Relaxed surfaces of FeNi (P4/mmm)

Miller indices refer to the conventional cell with roughly a = 2.5 Å, c = 3.6 Å. A slab's termination, or an adsorbate's site, needn't be the most stable one. Unless it was free, the lattice is the bulk crystal's, which may come from another functional.

A (201) slab (18 Fe and 18 Ni atoms, net moment 65.6 μB), relaxed in r2SCAN:
36
Lattice="2.513 0 0 0 15.0004 0 0 0 24.7948" pbc="T T F"
Fe 0 14.966 7.208
Ni 1.256 5.415 7.746
Ni 1.256 12.888 7.715
Fe 0 3.365 8.31
Fe 0 10.847 8.267
Ni 1.256 1.294 8.804
Ni 1.256 8.771 8.861
Fe 0 6.716 9.372
Fe 0 14.153 9.433
Ni 1.256 12.046 10.039
Ni 1.256 4.643 10.055
Fe 0 2.512 10.611
Fe 0 9.957 10.627
Ni 1.256 0.403 11.186
Ni 1.256 7.851 11.206
Fe 0 13.327 11.813
Fe 0 5.808 11.869
Ni 1.256 3.731 12.397
Ni 1.256 11.231 12.397
Fe 0 1.654 12.926
Fe 0 9.135 12.982
Ni 1.256 7.058 13.609
Ni 1.256 14.611 13.588
Fe 0 4.949 14.184
Fe 0 12.505 14.168
Ni 1.256 2.818 14.74
Ni 1.256 10.415 14.756
Fe 0 0.746 15.423
Fe 0 8.309 15.362
Ni 1.256 13.691 15.934
Ni 1.256 6.168 15.991
Fe 0 4.096 16.484
Fe 0 11.615 16.528
Ni 1.256 2.046 17.049
Ni 1.256 9.574 17.08
Fe 0 7.496 17.587
